Relaxed surfaces of InLa2Ir2 (P4/mbm)

Miller indices refer to the conventional cell with roughly a = 7.6 Å, c = 3.9 Å. A slab's termination, or an adsorbate's site, needn't be the most stable one. Unless it was free, the lattice is the bulk crystal's, which may come from another functional.

A (201) slab (6 In, 12 Ir and 12 La atoms), relaxed in RPBE with the first 10 atoms held:
30
Lattice="7.7612 0 0 0 11.2925 0 0 0 22.6974" pbc="T T F"
Ir 6.784 0.984 10.639
Ir 4.858 6.63 10.639
La 5.247 3.53 10.932
La 6.395 9.176 10.932
In 3.881 0.312 11.349
In 0 5.958 11.349
La 1.366 2.741 11.766
La 2.514 8.387 11.766
Ir 2.903 5.287 12.059
Ir 0.977 10.933 12.059
La 5.313 0.658 8.2
Ir 5.073 3.495 8.156
La 6.329 6.305 8.2
Ir 6.569 9.142 8.156
In 0 3.066 8.512
In 3.881 8.713 8.512
Ir 2.671 2.627 8.923
Ir 1.21 8.273 8.923
La 2.52 5.464 9.019
La 1.361 11.111 9.019
La 6.401 0.806 13.678
La 5.241 6.452 13.678
Ir 6.552 3.643 13.775
Ir 5.09 9.29 13.775
In 3.88 3.204 14.185
In 0 8.85 14.185
Ir 1.193 2.775 14.541
La 1.432 5.612 14.497
Ir 2.688 8.421 14.541
La 2.448 11.258 14.497

A (201) slab with N added as an adsorbate (6 In, 12 Ir, 12 La and 1 N atoms), relaxed in RPBE with the first 16 atoms held:
31
Lattice="7.7612 0 0 0 11.2925 0 0 0 22.6974" pbc="T T F"
Ir 5.073 3.495 6.906
Ir 6.569 9.142 6.906
La 5.313 0.658 6.95
La 6.329 6.305 6.95
In 0 3.066 7.262
In 3.881 8.713 7.262
Ir 2.671 2.627 7.673
Ir 1.21 8.273 7.673
La 2.52 5.464 7.769
La 1.361 11.111 7.769
Ir 6.784 0.984 9.389
Ir 4.858 6.63 9.389
La 5.247 3.53 9.682
La 6.395 9.176 9.682
In 3.881 0.312 10.099
In 0 5.958 10.099
La 1.409 2.764 10.405
La 2.509 8.399 10.5
Ir 2.774 5.385 10.704
Ir 1.199 10.997 10.807
La 6.505 0.934 12.454
La 5.273 6.362 12.476
Ir 6.462 3.928 12.563
Ir 5.014 9.138 12.698
In 3.84 3.248 12.933
In 0 8.926 12.896
Ir 1.117 3.03 13.173
N 4.741 10.952 13.21
La 1.417 5.725 13.339
Ir 2.605 8.171 13.3
La 2.518 0.012 13.396

A (201) slab with N added as an adsorbate (6 In, 12 Ir, 12 La and 1 N atoms), relaxed in RPBE with the first 16 atoms held:
31
Lattice="7.7612 0 0 0 11.2925 0 0 0 22.6974" pbc="T T F"
Ir 5.073 3.495 6.906
Ir 6.569 9.142 6.906
La 5.313 0.658 6.95
La 6.329 6.305 6.95
In 0 3.066 7.262
In 3.881 8.713 7.262
Ir 2.671 2.627 7.673
Ir 1.21 8.273 7.673
La 2.52 5.464 7.769
La 1.361 11.111 7.769
Ir 6.784 0.984 9.389
Ir 4.858 6.63 9.389
La 5.247 3.53 9.682
La 6.395 9.176 9.682
In 3.881 0.312 10.099
In 0 5.958 10.099
La 2.476 8.434 10.45
La 1.411 2.785 10.506
Ir 2.812 5.394 10.772
Ir 1.135 11.056 10.761
Ir 6.806 4.069 12.388
La 6.389 0.732 12.487
La 5.171 6.552 12.478
Ir 5.118 9.331 12.526
In 3.948 3.352 12.851
In 0.023 8.912 12.969
La 1.42 5.659 13.235
Ir 2.689 8.486 13.241
La 2.513 0.029 13.27
Ir 1.352 2.673 13.481
N 7.185 2.592 13.607

A (201) slab (6 In, 12 Ir and 12 La atoms), relaxed in RPBE with the first 16 atoms held:
30
Lattice="7.7612 0 0 0 11.2925 0 0 0 22.6974" pbc="T T F"
Ir 5.073 3.495 6.906
Ir 6.569 9.142 6.906
La 5.313 0.658 6.95
La 6.329 6.305 6.95
In 0 3.066 7.262
In 3.881 8.713 7.262
Ir 2.671 2.627 7.673
Ir 1.21 8.273 7.673
La 2.52 5.464 7.769
La 1.361 11.111 7.769
Ir 6.784 0.984 9.389
Ir 4.858 6.63 9.389
La 5.247 3.53 9.682
La 6.395 9.176 9.682
In 3.881 0.312 10.099
In 0 5.958 10.099
La 1.407 2.754 10.46
La 2.479 8.396 10.461
Ir 2.741 5.395 10.797
Ir 1.143 11.035 10.812
La 6.444 0.837 12.39
La 5.212 6.477 12.402
Ir 6.547 3.659 12.512
Ir 5.089 9.292 12.506
In 3.888 3.223 12.955
In 7.754 8.875 12.951
Ir 1.204 2.81 13.252
La 1.404 5.629 13.27
Ir 2.674 8.444 13.255
La 2.487 11.269 13.273
